Relaxed structures from a DFT study of the reaction H* + H* → H2(g) (recombinative desorption) at neighbouring atoms of two dimers in one row (Ge-H and Ge-H) on otherwise clean Si0.75Ge0.25(001)-2×1, strained to the lattice of Si (−1.0%)

They can include metastable forms and reference structures, such as a clean host or a free molecule. Learned potentials proposed many of the starting structures, and made any amorphous part.

A slab (Ge30H34Si82), relaxed in r2SCAN+rVV10 with the first 64 atoms held:
146
Lattice="15.3748 0 0 0 15.3748 0 0 0 22.5" pbc="T T F"
H 1.922 0.796 6.033
H 5.766 0.796 6.033
H 9.609 0.796 6.033
H 13.453 0.758 6
H 1.922 3.047 6.033
H 5.766 3.047 6.033
H 9.609 3.047 6.033
H 13.453 3.085 6
H 1.922 4.64 6.033
H 5.766 4.64 6.033
H 9.609 4.602 6
H 13.453 4.602 6
H 1.922 6.891 6.033
H 5.766 6.891 6.033
H 9.609 6.929 6
H 13.453 6.929 6
H 1.922 8.446 6
H 5.766 8.483 6.033
H 9.609 8.483 6.033
H 13.453 8.483 6.033
H 5.766 10.735 6.033
H 9.609 10.735 6.033
H 13.453 10.735 6.033
H 1.922 10.773 6
H 1.922 12.327 6.033
H 5.766 12.327 6.033
H 9.609 12.327 6.033
H 13.453 12.327 6.033
H 1.922 14.579 6.033
H 5.766 14.579 6.033
H 9.609 14.579 6.033
H 13.453 14.579 6.033
Si 1.922 1.922 7.009
Si 5.766 1.922 7.009
Si 9.609 1.922 7.009
Ge 13.453 1.922 7.009
Si 1.922 5.766 7.009
Si 5.766 5.766 7.009
Ge 9.609 5.766 7.009
Ge 13.453 5.766 7.009
Ge 1.922 9.609 7.009
Si 5.766 9.609 7.009
Si 9.609 9.609 7.009
Si 13.453 9.609 7.009
Si 1.922 13.453 7.009
Si 5.766 13.453 7.009
Si 9.609 13.453 7.009
Si 13.453 13.453 7.009
Si 0 1.922 8.391
Ge 3.844 1.922 8.391
Si 7.687 1.922 8.391
Si 11.531 1.922 8.391
Ge 0 5.766 8.391
Si 3.844 5.766 8.391
Si 7.687 5.766 8.391
Si 11.531 5.766 8.391
Si 0 9.609 8.391
Si 3.844 9.609 8.391
Si 7.687 9.609 8.391
Si 11.531 9.609 8.391
Ge 0 13.453 8.391
Ge 3.844 13.453 8.391
Si 7.687 13.453 8.391
Si 11.531 13.453 8.391
Si 7.651 3.845 9.742
Si 11.597 3.845 9.746
Si 3.858 7.689 9.749
Si 7.686 11.527 9.736
Si 11.554 11.527 9.746
Si 7.632 0 9.76
Ge 11.548 0 9.79
Si 15.332 0.028 9.769
Si 15.351 3.816 9.78
Si 3.88 3.865 9.765
Ge 7.651 7.696 9.814
Ge 11.544 7.692 9.784
Si 15.365 7.711 9.759
Si 0.005 11.503 9.759
Si 3.88 11.509 9.757
Ge 3.856 15.371 9.844
Si 1.937 3.839 11.043
Si 1.917 7.691 11.047
Si 1.947 11.518 11.041
Si 9.615 11.513 11.045
Si 9.555 0.009 11.073
Ge 9.626 3.868 11.066
Si 1.857 15.373 11.102
Si 13.47 0.025 11.229
Si 5.775 3.843 11.181
Si 13.465 3.82 11.221
Si 5.704 7.68 11.22
Si 9.619 7.712 11.151
Ge 5.793 11.55 11.221
Ge 13.473 11.517 11.22
Ge 13.49 7.686 11.253
Si 5.78 15.355 11.257
Si 9.532 13.439 12.347
Si 1.904 1.934 12.398
Si 9.6 1.91 12.425
Si 1.904 5.762 12.373
Si 1.925 9.611 12.389
Si 1.925 13.425 12.394
Si 9.673 5.793 12.452
Si 9.615 9.659 12.477
Si 13.411 1.919 12.643
Ge 5.718 5.746 12.646
Si 13.541 13.485 12.594
Ge 5.724 1.938 12.656
Ge 13.428 5.716 12.721
Ge 5.744 9.576 12.686
Si 13.473 9.609 12.688
Si 5.774 13.474 12.679
Ge 11.5 13.462 13.843
Si 11.427 2.032 13.948
Si 3.689 2.078 13.942
Si 3.683 5.648 13.936
Si 0.126 5.87 13.937
Si 0.11 9.501 13.927
Si 7.789 9.554 13.948
Si 3.749 13.323 13.908
Si 0.113 13.543 13.939
Si 7.794 13.54 13.916
Ge 0.05 1.829 13.975
Ge 7.771 1.794 14.007
Ge 7.791 5.838 13.96
Si 11.393 5.753 14.013
Si 11.506 9.397 13.982
Si 3.703 9.707 13.956
Si 10.452 0.045 14.67
Si 1.013 3.866 14.716
Si 2.821 7.683 14.67
Si 10.687 11.422 14.667
Si 0.976 11.522 14.684
Ge 2.861 15.368 14.728
Ge 8.773 3.82 14.847
Ge 8.305 11.55 15.116
Ge 8.527 7.731 15.294
Si 3.233 3.861 15.437
Si 11.078 3.854 15.424
Si 0.607 7.689 15.392
Si 8.263 15.292 15.443
Ge 3.263 11.536 15.534
Si 0.569 15.331 15.452
Ge 11.059 7.614 15.575
H 7.767 7.722 16.632
H 8.028 11.581 16.622

A slab (Ge30H34Si82), relaxed in r2SCAN+rVV10 with the first 64 atoms held:
146
Lattice="15.3748 0 0 0 15.3748 0 0 0 22.5" pbc="T T F"
H 1.922 0.796 6.033
H 5.766 0.796 6.033
H 9.609 0.796 6.033
H 13.453 0.758 6
H 1.922 3.047 6.033
H 5.766 3.047 6.033
H 9.609 3.047 6.033
H 13.453 3.085 6
H 1.922 4.64 6.033
H 5.766 4.64 6.033
H 9.609 4.602 6
H 13.453 4.602 6
H 1.922 6.891 6.033
H 5.766 6.891 6.033
H 9.609 6.929 6
H 13.453 6.929 6
H 1.922 8.446 6
H 5.766 8.483 6.033
H 9.609 8.483 6.033
H 13.453 8.483 6.033
H 5.766 10.735 6.033
H 9.609 10.735 6.033
H 13.453 10.735 6.033
H 1.922 10.773 6
H 1.922 12.327 6.033
H 5.766 12.327 6.033
H 9.609 12.327 6.033
H 13.453 12.327 6.033
H 1.922 14.579 6.033
H 5.766 14.579 6.033
H 9.609 14.579 6.033
H 13.453 14.579 6.033
Si 1.922 1.922 7.009
Si 5.766 1.922 7.009
Si 9.609 1.922 7.009
Ge 13.453 1.922 7.009
Si 1.922 5.766 7.009
Si 5.766 5.766 7.009
Ge 9.609 5.766 7.009
Ge 13.453 5.766 7.009
Ge 1.922 9.609 7.009
Si 5.766 9.609 7.009
Si 9.609 9.609 7.009
Si 13.453 9.609 7.009
Si 1.922 13.453 7.009
Si 5.766 13.453 7.009
Si 9.609 13.453 7.009
Si 13.453 13.453 7.009
Si 0 1.922 8.391
Ge 3.844 1.922 8.391
Si 7.687 1.922 8.391
Si 11.531 1.922 8.391
Ge 0 5.766 8.391
Si 3.844 5.766 8.391
Si 7.687 5.766 8.391
Si 11.531 5.766 8.391
Si 0 9.609 8.391
Si 3.844 9.609 8.391
Si 7.687 9.609 8.391
Si 11.531 9.609 8.391
Ge 0 13.453 8.391
Ge 3.844 13.453 8.391
Si 7.687 13.453 8.391
Si 11.531 13.453 8.391
Si 7.606 3.848 9.744
Si 11.555 3.841 9.743
Si 3.896 7.688 9.746
Si 7.66 11.527 9.743
Si 11.537 11.528 9.738
Ge 3.895 0.001 9.831
Si 7.672 -0.001 9.76
Ge 11.582 0 9.795
Si 15.358 0.028 9.768
Si 15.32 3.816 9.775
Si 3.841 3.868 9.772
Si 0.027 7.712 9.762
Ge 7.68 7.688 9.809
Ge 11.574 7.69 9.791
Si 3.842 11.509 9.76
Si 15.35 11.506 9.761
Si 1.967 7.693 11.044
Si 9.599 11.493 11.035
Si 1.903 0.012 11.078
Si 1.886 3.84 11.055
Ge 9.574 3.852 11.062
Si 1.905 11.529 11.052
Si 9.598 15.372 11.086
Si 13.511 0.019 11.241
Si 13.421 3.81 11.202
Si 5.725 3.862 11.195
Si 5.746 7.675 11.221
Si 9.647 7.682 11.154
Ge 5.747 11.546 11.222
Ge 13.436 11.526 11.221
Si 5.824 15.371 11.24
Ge 13.535 7.698 11.259
Si 1.903 1.925 12.399
Si 9.587 1.903 12.436
Si 1.909 5.768 12.38
Si 1.921 9.611 12.39
Si 9.592 13.41 12.35
Si 1.918 13.459 12.382
Si 9.611 5.763 12.472
Si 9.617 9.634 12.453
Ge 5.72 1.941 12.647
Si 13.405 1.923 12.636
Si 5.74 13.488 12.648
Si 13.52 13.482 12.62
Ge 13.456 5.708 12.691
Ge 5.751 5.763 12.68
Ge 5.751 9.574 12.688
Si 13.476 9.62 12.693
Si 3.688 1.831 13.942
Si 11.416 1.843 13.926
Si 3.697 5.874 13.937
Si 7.803 9.567 13.939
Si 0.116 9.725 13.935
Si 0.114 13.336 13.922
Si 7.768 13.465 13.856
Si 3.73 13.601 13.908
Ge 11.484 13.582 13.896
Ge 0.04 2.028 13.967
Ge 7.739 2.086 14.041
Si 0.134 5.649 13.952
Ge 7.814 5.727 14.025
Si 11.433 5.855 13.987
Si 11.488 9.443 13.959
Si 3.704 9.453 13.952
Si 8.709 0.054 14.664
Si 2.821 3.857 14.676
Si 10.548 3.854 14.715
Si 0.987 7.689 14.676
Ge 2.869 11.535 14.729
Si 10.758 11.491 14.677
Si 0.978 15.354 14.696
Ge 8.376 11.547 15.128
Ge 8.465 7.715 15.267
Si 10.924 0.03 15.404
Si 3.197 7.665 15.418
Si 0.569 11.536 15.421
Ge 3.264 0.009 15.537
Si 0.622 3.873 15.457
Ge 11.007 7.673 15.583
Ge 8.301 3.888 15.662
H 7.761 7.761 16.636
H 8.028 11.606 16.618

A slab (Ge30H34Si82), relaxed in r2SCAN+rVV10 with the first 64 atoms held:
146
Lattice="15.3748 0 0 0 15.3748 0 0 0 25" pbc="T T F"
H 1.922 0.796 6.033
H 5.766 0.796 6.033
H 9.609 0.796 6.033
H 13.453 0.758 6
H 1.922 3.047 6.033
H 5.766 3.047 6.033
H 9.609 3.047 6.033
H 13.453 3.085 6
H 1.922 4.64 6.033
H 5.766 4.64 6.033
H 9.609 4.602 6
H 13.453 4.602 6
H 1.922 6.891 6.033
H 5.766 6.891 6.033
H 9.609 6.929 6
H 13.453 6.929 6
H 1.922 8.446 6
H 5.766 8.483 6.033
H 9.609 8.483 6.033
H 13.453 8.483 6.033
H 5.766 10.735 6.033
H 9.609 10.735 6.033
H 13.453 10.735 6.033
H 1.922 10.773 6
H 1.922 12.327 6.033
H 5.766 12.327 6.033
H 9.609 12.327 6.033
H 13.453 12.327 6.033
H 1.922 14.579 6.033
H 5.766 14.579 6.033
H 9.609 14.579 6.033
H 13.453 14.579 6.033
Si 1.922 1.922 7.009
Si 5.766 1.922 7.009
Si 9.609 1.922 7.009
Ge 13.453 1.922 7.009
Si 1.922 5.766 7.009
Si 5.766 5.766 7.009
Ge 9.609 5.766 7.009
Ge 13.453 5.766 7.009
Ge 1.922 9.609 7.009
Si 5.766 9.609 7.009
Si 9.609 9.609 7.009
Si 13.453 9.609 7.009
Si 1.922 13.453 7.009
Si 5.766 13.453 7.009
Si 9.609 13.453 7.009
Si 13.453 13.453 7.009
Si 0 1.922 8.391
Ge 3.844 1.922 8.391
Si 7.687 1.922 8.391
Si 11.531 1.922 8.391
Ge 0 5.766 8.391
Si 3.844 5.766 8.391
Si 7.687 5.766 8.391
Si 11.531 5.766 8.391
Si 0 9.609 8.391
Si 3.844 9.609 8.391
Si 7.687 9.609 8.391
Si 11.531 9.609 8.391
Ge 0 13.453 8.391
Ge 3.844 13.453 8.391
Si 7.687 13.453 8.391
Si 11.531 13.453 8.391
Si 7.606 3.848 9.744
Si 11.554 3.841 9.742
Si 3.896 7.688 9.746
Si 7.659 11.527 9.743
Si 11.536 11.528 9.738
Ge 3.896 0.001 9.832
Si 7.672 -0.001 9.76
Ge 11.582 0 9.795
Si 15.359 0.028 9.767
Si 15.32 3.816 9.774
Si 3.842 3.868 9.773
Si 0.027 7.712 9.762
Ge 7.679 7.688 9.809
Ge 11.573 7.69 9.791
Si 3.841 11.509 9.761
Si 15.35 11.506 9.761
Si 1.967 7.692 11.045
Si 9.598 11.493 11.035
Si 1.904 0.013 11.078
Si 1.886 3.84 11.055
Ge 9.574 3.851 11.062
Si 1.904 11.531 11.053
Si 9.598 15.372 11.086
Si 13.512 0.019 11.239
Si 13.421 3.811 11.201
Si 5.725 3.86 11.196
Si 5.746 7.674 11.221
Si 9.646 7.681 11.153
Ge 5.747 11.547 11.222
Ge 13.436 11.526 11.22
Si 5.825 15.371 11.242
Ge 13.535 7.698 11.258
Si 1.902 1.925 12.4
Si 9.59 1.902 12.437
Si 1.91 5.767 12.38
Si 1.92 9.611 12.39
Si 9.592 13.411 12.352
Si 1.914 13.461 12.384
Si 9.611 5.762 12.471
Si 9.616 9.634 12.452
Si 13.407 1.924 12.633
Si 13.52 13.483 12.618
Ge 5.722 1.941 12.651
Ge 13.455 5.708 12.69
Ge 5.752 5.762 12.681
Ge 5.751 9.575 12.688
Si 13.475 9.62 12.692
Si 5.74 13.488 12.651
Si 3.688 1.831 13.943
Si 11.42 1.842 13.927
Si 3.698 5.873 13.937
Si 7.803 9.567 13.94
Si 0.115 9.726 13.935
Si 0.111 13.341 13.926
Si 7.768 13.465 13.859
Si 3.728 13.603 13.907
Ge 11.486 13.58 13.895
Ge 0.04 2.031 13.968
Ge 7.743 2.084 14.043
Si 0.134 5.65 13.951
Ge 7.816 5.725 14.026
Si 11.432 5.856 13.986
Si 11.487 9.442 13.957
Si 3.704 9.454 13.952
Si 8.715 0.052 14.665
Si 2.82 3.857 14.677
Si 10.553 3.853 14.718
Si 0.985 7.691 14.674
Ge 2.866 11.535 14.726
Si 10.76 11.49 14.679
Si 0.973 15.358 14.703
Ge 8.379 11.546 15.13
Ge 8.466 7.714 15.267
Si 10.932 0.029 15.403
Si 3.196 7.665 15.415
Si 0.567 11.537 15.42
Ge 3.261 0.009 15.537
Si 0.62 3.875 15.457
Ge 11.009 7.673 15.584
Ge 8.305 3.888 15.663
H 7.761 7.76 16.635
H 8.036 11.603 16.621

A slab (Ge30H36Si82), relaxed in r2SCAN+rVV10 with the first 64 atoms held:
148
Lattice="15.3748 0 0 0 15.3748 0 0 0 25" pbc="T T F"
H 1.922 0.796 6.033
H 5.766 0.796 6.033
H 9.609 0.796 6.033
H 13.453 0.758 6
H 1.922 3.047 6.033
H 5.766 3.047 6.033
H 9.609 3.047 6.033
H 13.453 3.085 6
H 1.922 4.64 6.033
H 5.766 4.64 6.033
H 9.609 4.602 6
H 13.453 4.602 6
H 1.922 6.891 6.033
H 5.766 6.891 6.033
H 9.609 6.929 6
H 13.453 6.929 6
H 1.922 8.446 6
H 5.766 8.483 6.033
H 9.609 8.483 6.033
H 13.453 8.483 6.033
H 5.766 10.735 6.033
H 9.609 10.735 6.033
H 13.453 10.735 6.033
H 1.922 10.773 6
H 1.922 12.327 6.033
H 5.766 12.327 6.033
H 9.609 12.327 6.033
H 13.453 12.327 6.033
H 1.922 14.579 6.033
H 5.766 14.579 6.033
H 9.609 14.579 6.033
H 13.453 14.579 6.033
Si 1.922 1.922 7.009
Si 5.766 1.922 7.009
Si 9.609 1.922 7.009
Ge 13.453 1.922 7.009
Si 1.922 5.766 7.009
Si 5.766 5.766 7.009
Ge 9.609 5.766 7.009
Ge 13.453 5.766 7.009
Ge 1.922 9.609 7.009
Si 5.766 9.609 7.009
Si 9.609 9.609 7.009
Si 13.453 9.609 7.009
Si 1.922 13.453 7.009
Si 5.766 13.453 7.009
Si 9.609 13.453 7.009
Si 13.453 13.453 7.009
Si 0 1.922 8.391
Ge 3.844 1.922 8.391
Si 7.687 1.922 8.391
Si 11.531 1.922 8.391
Ge 0 5.766 8.391
Si 3.844 5.766 8.391
Si 7.687 5.766 8.391
Si 11.531 5.766 8.391
Si 0 9.609 8.391
Si 3.844 9.609 8.391
Si 7.687 9.609 8.391
Si 11.531 9.609 8.391
Ge 0 13.453 8.391
Ge 3.844 13.453 8.391
Si 7.687 13.453 8.391
Si 11.531 13.453 8.391
Si 7.609 3.848 9.743
Si 11.559 3.841 9.739
Si 3.892 7.689 9.748
Si 7.663 11.527 9.742
Si 11.539 11.529 9.737
Ge 3.901 0 9.837
Si 7.677 0.003 9.763
Ge 11.581 0.001 9.799
Si 15.354 0.026 9.775
Si 15.326 3.814 9.771
Si 3.844 3.866 9.771
Si 0.019 7.714 9.765
Ge 7.665 7.684 9.795
Ge 11.564 7.688 9.787
Si 3.843 11.51 9.763
Si 15.351 11.508 9.762
Si 1.961 7.695 11.046
Si 9.601 11.508 11.032
Si 1.906 0.01 11.079
Si 1.89 3.838 11.053
Ge 9.579 3.838 11.058
Si 9.623 7.69 11.128
Si 1.905 11.532 11.056
Si 9.598 15.369 11.094
Si 13.427 3.8 11.195
Si 5.728 3.854 11.195
Si 5.746 7.681 11.223
Ge 13.44 11.538 11.223
Ge 5.752 11.552 11.222
Si 5.833 15.365 11.249
Si 13.505 0.006 11.254
Ge 13.52 7.714 11.262
Si 1.909 1.925 12.399
Si 9.596 1.905 12.449
Si 1.91 5.766 12.376
Si 9.595 5.768 12.432
Si 1.923 9.612 12.393
Si 9.628 9.625 12.415
Si 9.622 13.419 12.359
Si 1.919 13.461 12.391
Si 13.411 1.921 12.639
Ge 5.731 1.938 12.656
Ge 13.484 5.706 12.668
Ge 5.743 5.759 12.671
Ge 5.763 9.584 12.69
Si 13.473 9.635 12.701
Si 5.768 13.483 12.666
Si 13.49 13.477 12.652
Si 3.694 1.829 13.945
Si 11.432 1.817 13.949
Si 11.434 5.754 13.917
Si 3.695 5.872 13.935
Si 7.831 9.631 13.923
Si 11.444 9.629 13.912
Si 0.116 9.732 13.941
Si 0.106 13.337 13.927
Si 7.808 13.442 13.871
Ge 11.439 13.51 13.916
Si 3.743 13.6 13.908
Ge 0.048 2.026 13.966
Si 0.144 5.646 13.956
Ge 7.811 5.688 14.01
Si 3.711 9.459 13.95
Ge 7.755 2.057 14.055
Si 8.747 0.032 14.683
Si 2.82 3.853 14.676
Si 0.987 7.695 14.674
Ge 2.876 11.539 14.732
Si 0.978 15.35 14.699
Si 10.52 3.793 14.751
Ge 8.374 7.717 15.217
Ge 10.856 7.694 15.195
Si 10.886 11.54 15.152
Ge 8.447 11.556 15.189
Si 3.198 7.667 15.412
Si 0.577 11.541 15.425
Si 10.958 15.372 15.4
Ge 3.266 0.006 15.537
Si 0.621 3.869 15.463
Ge 8.271 3.874 15.682
H 11.426 11.537 16.542
H 11.473 7.677 16.6
H 7.856 11.587 16.604
H 7.849 7.761 16.659

A slab (Ge30H34Si82), relaxed in r2SCAN+rVV10 with the first 64 atoms held:
146
Lattice="15.3748 0 0 0 15.3748 0 0 0 25" pbc="T T F"
H 1.922 0.796 6.033
H 5.766 0.796 6.033
H 9.609 0.796 6.033
H 13.453 0.758 6
H 1.922 3.047 6.033
H 5.766 3.047 6.033
H 9.609 3.047 6.033
H 13.453 3.085 6
H 1.922 4.64 6.033
H 5.766 4.64 6.033
H 9.609 4.602 6
H 13.453 4.602 6
H 1.922 6.891 6.033
H 5.766 6.891 6.033
H 9.609 6.929 6
H 13.453 6.929 6
H 1.922 8.446 6
H 5.766 8.483 6.033
H 9.609 8.483 6.033
H 13.453 8.483 6.033
H 5.766 10.735 6.033
H 9.609 10.735 6.033
H 13.453 10.735 6.033
H 1.922 10.773 6
H 1.922 12.327 6.033
H 5.766 12.327 6.033
H 9.609 12.327 6.033
H 13.453 12.327 6.033
H 1.922 14.579 6.033
H 5.766 14.579 6.033
H 9.609 14.579 6.033
H 13.453 14.579 6.033
Si 1.922 1.922 7.009
Si 5.766 1.922 7.009
Si 9.609 1.922 7.009
Ge 13.453 1.922 7.009
Si 1.922 5.766 7.009
Si 5.766 5.766 7.009
Ge 9.609 5.766 7.009
Ge 13.453 5.766 7.009
Ge 1.922 9.609 7.009
Si 5.766 9.609 7.009
Si 9.609 9.609 7.009
Si 13.453 9.609 7.009
Si 1.922 13.453 7.009
Si 5.766 13.453 7.009
Si 9.609 13.453 7.009
Si 13.453 13.453 7.009
Si 0 1.922 8.391
Ge 3.844 1.922 8.391
Si 7.687 1.922 8.391
Si 11.531 1.922 8.391
Ge 0 5.766 8.391
Si 3.844 5.766 8.391
Si 7.687 5.766 8.391
Si 11.531 5.766 8.391
Si 0 9.609 8.391
Si 3.844 9.609 8.391
Si 7.687 9.609 8.391
Si 11.531 9.609 8.391
Ge 0 13.453 8.391
Ge 3.844 13.453 8.391
Si 7.687 13.453 8.391
Si 11.531 13.453 8.391
Si 7.607 3.848 9.741
Si 11.557 3.842 9.739
Si 3.893 7.689 9.747
Si 7.67 11.526 9.748
Si 11.538 11.528 9.74
Ge 3.899 0 9.835
Si 7.675 0.002 9.759
Ge 11.579 0.001 9.799
Si 15.354 0.027 9.773
Si 15.326 3.814 9.771
Si 3.843 3.866 9.77
Si 0.021 7.714 9.764
Ge 7.67 7.685 9.798
Ge 11.562 7.689 9.791
Si 3.845 11.51 9.762
Si 15.352 11.508 9.761
Si 1.963 7.695 11.044
Si 9.607 11.499 11.048
Si 1.904 0.01 11.078
Si 1.89 3.838 11.053
Ge 9.577 3.841 11.057
Si 9.626 7.686 11.141
Si 1.907 11.532 11.053
Si 9.594 15.368 11.091
Si 13.427 3.801 11.192
Si 5.726 3.854 11.192
Si 5.746 7.68 11.221
Ge 13.441 11.539 11.222
Ge 5.753 11.553 11.221
Si 5.83 15.367 11.245
Si 13.506 0.009 11.25
Ge 13.523 7.714 11.259
Si 1.907 1.925 12.399
Si 9.592 1.903 12.441
Si 1.912 5.767 12.375
Si 9.594 5.766 12.448
Si 1.924 9.613 12.39
Si 9.622 9.614 12.444
Si 9.619 13.419 12.362
Si 1.921 13.46 12.388
Si 13.41 1.922 12.636
Si 13.497 13.481 12.646
Ge 5.729 1.938 12.652
Ge 13.49 5.707 12.665
Ge 5.742 5.758 12.668
Ge 5.758 9.584 12.687
Si 13.484 9.635 12.696
Si 5.765 13.487 12.662
Si 3.693 1.829 13.943
Si 11.426 1.826 13.935
Si 11.451 5.761 13.925
Si 3.696 5.871 13.934
Si 3.709 9.459 13.948
Si 7.812 9.625 13.936
Si 11.472 9.623 13.925
Si 0.122 9.735 13.94
Si 0.11 13.338 13.925
Si 7.8 13.449 13.869
Ge 11.452 13.537 13.913
Si 3.742 13.602 13.906
Ge 0.046 2.027 13.966
Ge 7.752 2.064 14.048
Si 0.147 5.648 13.955
Ge 7.801 5.683 14.014
Si 8.741 0.038 14.674
Si 10.526 3.806 14.737
Si 2.823 3.853 14.675
Si 0.989 7.697 14.672
Ge 2.875 11.54 14.73
Si 0.98 15.352 14.697
Si 10.87 11.549 15.086
Ge 8.354 7.711 15.223
Ge 10.857 7.692 15.211
Ge 8.437 11.56 15.18
Si 10.951 0.016 15.399
Si 3.2 7.668 15.409
Si 0.577 11.543 15.426
Ge 3.267 0.007 15.536
Si 0.624 3.87 15.46
Ge 8.278 3.871 15.682
H 7.874 11.602 16.605
H 7.827 7.747 16.665
